Relaxed structures from a DFT study of Ni(acac) adsorbed on Al/Ni-terminated NiAl(110) precovered with 12.8 Al per nm²

They can include metastable forms and reference structures, such as a clean host or a free molecule. Learned potentials proposed many of the starting structures, and made any amorphous part.

A slab (Al44C5H7Ni33O2), relaxed in rev-vdW-DF2 with the first 32 atoms held:
91
Lattice="9.9787 0 0 -3.3262 9.408 0 0 0 27.5" pbc="T T F"
Ni 0 0 6
Al 2.495 0 6
Ni 4.989 0 6
Al 7.484 0 6
Al -0.832 2.352 6
Ni 1.663 2.352 6
Al 4.158 2.352 6
Ni 6.652 2.352 6
Ni -1.663 4.704 6
Al 0.832 4.704 6
Ni 3.326 4.704 6
Al 5.821 4.704 6
Al -2.495 7.056 6
Ni 0 7.056 6
Al 2.495 7.056 6
Ni 4.989 7.056 6
Al 0.832 1.176 8.037
Ni 3.326 1.176 8.037
Al 5.821 1.176 8.037
Ni 8.316 1.176 8.037
Ni 0 3.528 8.037
Al 2.495 3.528 8.037
Ni 4.989 3.528 8.037
Al 7.484 3.528 8.037
Al -0.832 5.88 8.037
Ni 1.663 5.88 8.037
Al 4.158 5.88 8.037
Ni 6.653 5.88 8.037
Ni -1.663 8.232 8.037
Al 0.832 8.232 8.037
Ni 3.326 8.232 8.037
Al 5.821 8.232 8.037
Ni 0.017 0.037 10.001
Ni 3.314 4.697 10.032
Ni 4.966 7.028 10.018
Al 2.5 0 10.057
Ni 4.97 0.004 10.087
Al 7.472 0.009 10.051
Ni 1.681 2.377 10.077
Al 4.176 2.374 10.068
Ni 6.65 2.366 10.083
Al 9.137 2.358 10.069
Ni -1.655 4.696 10.103
Al 0.832 4.717 10.069
Al 5.826 4.691 10.101
Ni -0.02 7.044 10.081
Al 2.457 7.044 10.066
Al 7.478 7.038 10.072
Al 5.85 8.283 11.91
Al 4.13 5.874 12.007
Ni -1.674 8.282 12.043
Al 5.827 1.136 12.104
Al 0.846 1.202 12.095
Ni 3.336 1.211 12.057
Ni 8.325 1.171 12.095
Ni 0.028 3.533 12.073
Al 2.534 3.562 12.143
Al 0.828 8.233 12.14
Ni 3.31 8.183 12.056
Ni 5.046 3.484 12.235
Al 7.515 3.556 12.165
Al -0.88 5.892 12.163
Ni 1.602 5.864 12.191
Ni 6.599 5.881 12.206
Ni 5.158 7.371 13.858
Al 2.535 0.056 14.104
Al 4.056 2.201 14.171
Al -0.783 2.389 14.151
Al 0.763 4.538 14.174
Al 5.292 4.867 14.204
Al 2.739 6.777 14.191
Al 3.858 9.313 14.159
Al 7.495 6.62 14.353
Al 6.644 2.384 14.534
Al 6.586 9.244 14.465
Al 0.145 7.086 14.643
O 3.869 5.557 15.326
O 6.59 5.279 15.487
Al 2.762 3.823 15.72
C 6.375 5.071 16.849
C 3.795 5.201 16.81
H 8.235 4.066 17.201
H 1.99 6.383 17.151
C 5.138 4.998 17.385
H -1.703 5.81 17.502
H 3.52 7.235 17.53
C 7.649 4.907 17.609
C 3.005 6.257 17.557
H 5.11 4.791 18.459
H 2.912 5.95 18.61
H 7.458 4.735 18.675

A slab (Al44C5H7Ni33O2), relaxed in rev-vdW-DF2 with the first 32 atoms held:
91
Lattice="9.9787 0 0 -3.3262 9.408 0 0 0 27.5" pbc="T T F"
Ni 0 0 6
Al 2.495 0 6
Ni 4.989 0 6
Al 7.484 0 6
Al -0.832 2.352 6
Ni 1.663 2.352 6
Al 4.158 2.352 6
Ni 6.652 2.352 6
Ni -1.663 4.704 6
Al 0.832 4.704 6
Ni 3.326 4.704 6
Al 5.821 4.704 6
Al -2.495 7.056 6
Ni 0 7.056 6
Al 2.495 7.056 6
Ni 4.989 7.056 6
Al 0.832 1.176 8.037
Ni 3.326 1.176 8.037
Al 5.821 1.176 8.037
Ni 8.316 1.176 8.037
Ni 0 3.528 8.037
Al 2.495 3.528 8.037
Ni 4.989 3.528 8.037
Al 7.484 3.528 8.037
Al -0.832 5.88 8.037
Ni 1.663 5.88 8.037
Al 4.158 5.88 8.037
Ni 6.653 5.88 8.037
Ni -1.663 8.232 8.037
Al 0.832 8.232 8.037
Ni 3.326 8.232 8.037
Al 5.821 8.232 8.037
Al 4.15 2.35 10.045
Al 9.145 2.336 10.049
Al 0.826 4.696 10.043
Al 5.816 4.714 10.003
Al 2.501 0.003 10.09
Ni 5.007 0.023 10.053
Al 7.5 0.011 10.075
Ni 6.647 2.346 10.084
Ni 1.653 2.355 10.089
Ni 3.315 4.696 10.063
Ni 8.307 4.69 10.063
Ni -0.011 7.054 10.058
Al 2.488 7.057 10.066
Ni 4.982 7.071 10.11
Al 7.479 7.061 10.062
Ni -3.312 9.401 10.083
Ni 5.011 3.574 11.966
Ni 6.599 5.819 12.045
Al 0.827 8.246 12.014
Al 0.906 1.165 12.12
Ni 3.417 1.24 12.142
Ni 8.392 1.18 12.11
Ni -0.015 3.501 12.068
Al 7.495 3.519 12.122
Ni 1.621 5.812 12.063
Al -0.866 5.861 12.078
Al 4.115 5.878 12.104
Ni -1.694 8.176 12.128
Ni 3.347 8.271 12.109
Al 5.873 1.198 12.167
Al 2.488 3.523 12.168
Al 5.826 8.206 12.163
Al 2.553 7.034 14.043
Al 4.276 2.502 14.062
Al 0.686 4.679 14.142
Al 5.736 4.792 14.123
Ni 1.678 9.205 14.093
Al -0.712 2.413 14.167
Al 7.357 6.821 14.159
Al 4.109 9.318 14.187
Al 2.621 0.468 14.279
Al -0.077 7.259 14.391
Al -3.17 9.314 14.578
Al 6.828 2.605 14.943
Al 3.189 4.757 14.886
O 3.612 1.554 15.552
C 4.721 0.602 15.928
O 4.293 9.248 16.058
C 5.86 1.395 16.542
C 7.114 0.799 16.8
H -0.075 8.601 16.754
C 0.856 9.117 17.044
H 5.54 2.11 17.32
H 1.602 8.349 17.301
H 9.008 1.453 17.557
H 3.965 0.31 17.948
C 7.988 1.259 17.926
H 7.589 2.153 18.423
H 8.061 0.446 18.668

A slab (Al44C5H7Ni33O2), relaxed in rev-vdW-DF2 with the first 32 atoms held:
91
Lattice="9.9787 0 0 -3.3262 9.408 0 0 0 27.5" pbc="T T F"
Ni 0 0 6
Al 2.495 0 6
Ni 4.989 0 6
Al 7.484 0 6
Al -0.832 2.352 6
Ni 1.663 2.352 6
Al 4.158 2.352 6
Ni 6.652 2.352 6
Ni -1.663 4.704 6
Al 0.832 4.704 6
Ni 3.326 4.704 6
Al 5.821 4.704 6
Al -2.495 7.056 6
Ni 0 7.056 6
Al 2.495 7.056 6
Ni 4.989 7.056 6
Al 0.832 1.176 8.037
Ni 3.326 1.176 8.037
Al 5.821 1.176 8.037
Ni 8.316 1.176 8.037
Ni 0 3.528 8.037
Al 2.495 3.528 8.037
Ni 4.989 3.528 8.037
Al 7.484 3.528 8.037
Al -0.832 5.88 8.037
Ni 1.663 5.88 8.037
Al 4.158 5.88 8.037
Ni 6.653 5.88 8.037
Ni -1.663 8.232 8.037
Al 0.832 8.232 8.037
Ni 3.326 8.232 8.037
Al 5.821 8.232 8.037
Ni 9.967 0.018 10.026
Ni 6.68 2.367 10.026
Al 0.842 4.7 10.041
Al 5.825 4.72 10.034
Ni 0.001 7.047 10.043
Al 2.48 7.036 10.036
Ni 4.983 7.052 10.034
Al 7.468 0.004 10.079
Al -0.823 2.342 10.073
Ni 1.672 2.343 10.113
Al 4.164 2.356 10.061
Ni -1.66 4.717 10.067
Ni 3.326 4.697 10.06
Al -2.475 7.089 10.14
Al -0.846 9.406 10.099
Ni 1.615 9.384 10.081
Al 5.892 1.221 12.006
Ni 0.059 3.545 12.042
Ni 5.025 3.596 12.015
Ni 3.138 8.178 12.05
Al 5.772 8.225 11.99
Al 0.9 1.141 12.095
Al 7.538 3.498 12.101
Ni 6.598 5.803 12.109
Al -0.853 5.856 12.109
Ni 1.657 5.864 12.07
Al 4.144 5.916 12.133
Al 0.659 8.223 12.108
Ni 8.383 1.178 12.212
Ni 3.449 1.321 12.206
Al 2.52 3.553 12.194
Ni -1.911 7.917 12.845
Ni 5.189 0.183 13.954
Al 2.612 0.132 14.052
Al 4.186 8.886 14.073
Al -0.643 2.553 14.192
Al 5.981 4.437 14.18
Al 0.734 4.735 14.159
Al 2.179 7.114 14.195
Al 4.205 2.376 14.335
Al -0.018 0.082 14.406
Al 6.323 6.931 14.362
Al 6.849 1.971 14.572
Al 3.367 4.887 14.683
Al -0.928 6.74 14.772
O 1.391 8.16 15.478
C 0.096 8.006 16.1
C -0.703 9.343 16.096
O 3.796 2.042 16.202
H -1.675 9.062 16.546
C 3.073 1.156 16.763
H 0.802 6.447 17.425
C 0.321 7.436 17.495
H 1.478 1.779 18.003
H -0.633 7.315 18.031
C 2.541 1.494 18.121
H 0.986 8.093 18.086
H 3.082 2.341 18.559
H 2.566 0.622 18.789

A slab (Al44C5H7Ni33O2), relaxed in rev-vdW-DF2 with the first 32 atoms held:
91
Lattice="9.9787 0 0 -3.3262 9.408 0 0 0 27.5" pbc="T T F"
Ni 0 0 6
Al 2.495 0 6
Ni 4.989 0 6
Al 7.484 0 6
Al -0.832 2.352 6
Ni 1.663 2.352 6
Al 4.158 2.352 6
Ni 6.652 2.352 6
Ni -1.663 4.704 6
Al 0.832 4.704 6
Ni 3.326 4.704 6
Al 5.821 4.704 6
Al -2.495 7.056 6
Ni 0 7.056 6
Al 2.495 7.056 6
Ni 4.989 7.056 6
Al 0.832 1.176 8.037
Ni 3.326 1.176 8.037
Al 5.821 1.176 8.037
Ni 8.316 1.176 8.037
Ni 0 3.528 8.037
Al 2.495 3.528 8.037
Ni 4.989 3.528 8.037
Al 7.484 3.528 8.037
Al -0.832 5.88 8.037
Ni 1.663 5.88 8.037
Al 4.158 5.88 8.037
Ni 6.653 5.88 8.037
Ni -1.663 8.232 8.037
Al 0.832 8.232 8.037
Ni 3.326 8.232 8.037
Al 5.821 8.232 8.037
Al 7.484 0.004 10.045
Ni 6.647 2.35 10.047
Ni -1.657 4.714 10.042
Al -2.494 7.071 10.041
Al -0.84 9.4 10.026
Ni 0.001 0 10.075
Al -0.827 2.364 10.077
Ni 1.663 2.359 10.088
Al 4.153 2.366 10.068
Al 0.835 4.699 10.087
Ni 3.312 4.702 10.093
Al 5.809 4.704 10.075
Al 2.492 7.05 10.053
Ni 0.008 7.052 10.058
Ni 4.983 7.077 10.077
Ni 1.653 9.403 10.073
Ni 3.277 1.122 12.029
Ni 8.274 1.151 12.049
Al 7.456 3.523 12.018
Ni 6.73 5.931 12.039
Al 0.804 1.182 12.107
Al 5.77 1.178 12.088
Ni 4.942 3.512 12.143
Al -0.796 5.876 12.075
Ni 1.729 5.884 12.114
Al 4.206 5.89 12.091
Al 0.817 8.207 12.129
Ni 3.315 8.249 12.062
Ni -1.67 8.263 12.052
Al 2.454 3.498 12.173
Ni 0.009 3.558 12.213
Al 5.822 8.21 12.17
Ni 8.113 4.535 14.03
Al 2.417 0.076 14.112
Al 7.346 0.054 14.14
Al -0.647 2.233 14.136
Al 3.99 2.154 14.142
Al 2.632 7.161 14.12
Al 5.851 5.21 14.181
Al -2.041 6.956 14.178
Al 0.651 5.067 14.278
Al 6.51 2.601 14.449
Al 3.384 4.644 14.553
Al 6.533 9.077 14.784
Al 0.523 7.769 15.468
O -0.851 3.308 15.554
C 0.072 4.288 16.158
H 1.705 2.846 16.374
C 1.117 3.552 16.984
C -0.811 5.114 17.044
O 0.343 7.197 17.102
H 1.809 4.277 17.442
H 8.312 4.547 17.431
C -0.67 6.379 17.496
H 0.626 2.987 17.798
H -2.061 7.918 18.027
C -1.612 7.014 18.472
H 7.565 6.327 18.77
H -1.064 7.34 19.37

A slab (Al44C5H7Ni33O2), relaxed in rev-vdW-DF2 with the first 32 atoms held:
91
Lattice="9.9787 0 0 -3.3262 9.408 0 0 0 27.5" pbc="T T F"
Ni 0 0 6
Al 2.495 0 6
Ni 4.989 0 6
Al 7.484 0 6
Al -0.832 2.352 6
Ni 1.663 2.352 6
Al 4.158 2.352 6
Ni 6.652 2.352 6
Ni -1.663 4.704 6
Al 0.832 4.704 6
Ni 3.326 4.704 6
Al 5.821 4.704 6
Al -2.495 7.056 6
Ni 0 7.056 6
Al 2.495 7.056 6
Ni 4.989 7.056 6
Al 0.832 1.176 8.037
Ni 3.326 1.176 8.037
Al 5.821 1.176 8.037
Ni 8.316 1.176 8.037
Ni 0 3.528 8.037
Al 2.495 3.528 8.037
Ni 4.989 3.528 8.037
Al 7.484 3.528 8.037
Al -0.832 5.88 8.037
Ni 1.663 5.88 8.037
Al 4.158 5.88 8.037
Ni 6.653 5.88 8.037
Ni -1.663 8.232 8.037
Al 0.832 8.232 8.037
Ni 3.326 8.232 8.037
Al 5.821 8.232 8.037
Al 4.169 2.355 10.047
Al 5.82 4.693 10.048
Ni 0.001 7.05 10.046
Al 2.493 7.04 10.049
Al -2.49 7.066 10.045
Al -0.84 9.399 10.042
Al 7.499 0.009 10.073
Ni 6.663 2.349 10.074
Al 9.149 2.342 10.083
Ni 1.672 2.359 10.084
Ni -1.65 4.707 10.073
Al 0.842 4.706 10.051
Ni 3.324 4.702 10.083
Ni 4.987 7.047 10.078
Ni -3.318 9.406 10.095
Ni 1.665 9.396 10.06
Ni 3.332 1.158 12.023
Ni 5.057 3.476 12.038
Ni 6.668 5.879 12.028
Al 5.82 1.136 12.117
Al 0.837 1.209 12.131
Al 7.517 3.542 12.123
Ni 0.025 3.576 12.088
Al -0.817 5.923 12.105
Ni 1.696 5.853 12.078
Al 4.175 5.857 12.147
Al 0.799 8.206 12.082
Ni 3.305 8.198 12.051
Al 5.794 8.218 12.128
Ni -1.725 8.276 12.065
Ni 8.307 1.181 12.159
Al 2.522 3.518 12.154
Al 2.657 0.02 14.092
Al 4.079 2.246 14.109
Al 0.69 4.738 14.144
Al 5.873 4.81 14.111
Al 7.491 6.899 14.102
Al 2.411 7.194 14.087
Al -0.701 2.471 14.168
Al 4.085 9.236 14.162
Al 6.675 2.33 14.606
Al -3.287 9.384 14.608
Al 3.336 4.688 14.677
Al -0.144 7.121 15.209
Ni 1.774 5.876 15.961
O 0.314 6.959 17.01
H 2.689 0.02 17.481
O 2.998 6.061 17.453
C 0.595 7.776 18.008
C -0.48 8.758 18.346
C 2.916 6.896 18.403
H -1.432 8.232 18.517
C 1.796 7.735 18.687
H 4.84 7.736 18.746
H -0.227 9.362 19.225
H 4.66 6.074 19.34
C 4.15 7.042 19.257
H 1.908 8.432 19.517
H 3.93 7.447 20.252

A slab (Al44C5H7Ni33O2), relaxed in rev-vdW-DF2 with the first 32 atoms held:
91
Lattice="9.9787 0 0 -3.3262 9.408 0 0 0 27.5" pbc="T T F"
Ni 0 0 6
Al 2.495 0 6
Ni 4.989 0 6
Al 7.484 0 6
Al -0.832 2.352 6
Ni 1.663 2.352 6
Al 4.158 2.352 6
Ni 6.652 2.352 6
Ni -1.663 4.704 6
Al 0.832 4.704 6
Ni 3.326 4.704 6
Al 5.821 4.704 6
Al -2.495 7.056 6
Ni 0 7.056 6
Al 2.495 7.056 6
Ni 4.989 7.056 6
Al 0.832 1.176 8.037
Ni 3.326 1.176 8.037
Al 5.821 1.176 8.037
Ni 8.316 1.176 8.037
Ni 0 3.528 8.037
Al 2.495 3.528 8.037
Ni 4.989 3.528 8.037
Al 7.484 3.528 8.037
Al -0.832 5.88 8.037
Ni 1.663 5.88 8.037
Al 4.158 5.88 8.037
Ni 6.653 5.88 8.037
Ni -1.663 8.232 8.037
Al 0.832 8.232 8.037
Ni 3.326 8.232 8.037
Al 5.821 8.232 8.037
Ni 9.95 0.017 10.031
Al 4.148 2.335 10.023
Al 0.836 4.69 10.024
Ni 3.337 4.718 10.036
Al 5.83 4.701 10.034
Al 2.511 7.068 10.025
Ni 4.963 0.005 10.066
Al 7.481 0.019 10.088
Ni 1.657 2.313 10.061
Al 9.131 2.346 10.083
Ni 6.643 2.352 10.076
Ni -1.645 4.722 10.097
Ni 0.026 7.031 10.063
Al -2.459 7.088 10.121
Ni 5.021 7.069 10.066
Al -0.857 9.366 10.119
Ni 4.983 3.475 11.977
Ni 6.639 5.806 12.049
Ni 1.673 5.889 11.963
Al 0.867 1.176 12.091
Ni 3.352 1.216 12.081
Al 7.518 3.503 12.139
Ni 0.047 3.562 12.054
Al 2.51 3.555 12.055
Al 4.144 5.861 12.118
Ni 3.307 8.19 12.061
Al 5.829 8.215 12.084
Al 0.814 8.252 12.11
Al 5.837 1.149 12.154
Ni 8.365 1.157 12.207
Al -0.834 5.904 12.185
Ni -1.626 8.257 12.694
Al 5.729 4.612 13.995
Al 4.064 2.532 14.14
Al 0.99 4.704 14.103
Al 2.418 7.047 14.074
Al -0.653 2.592 14.187
Al 7.139 6.846 14.155
Al 4.02 9.214 14.157
Al 2.763 0.299 14.32
Al 0.013 0.059 14.444
Ni 4.846 6.854 14.583
Al 6.776 2.271 14.724
Al -0.19 7.095 14.692
Al 3.416 4.916 15.366
O -1.806 6.655 15.678
C 5.141 6.327 16.623
H -0.531 4.58 16.845
C 7.745 5.884 16.761
O 4.104 5.407 16.917
C 6.443 5.712 17.071
H 3.919 8.077 17.096
H 5.684 8.367 17.211
C 4.884 7.633 17.379
C -1.104 5.254 17.505
H 6.275 5.026 17.911
H -0.404 6.024 17.871
H -1.472 4.681 18.365
H 4.847 7.39 18.458
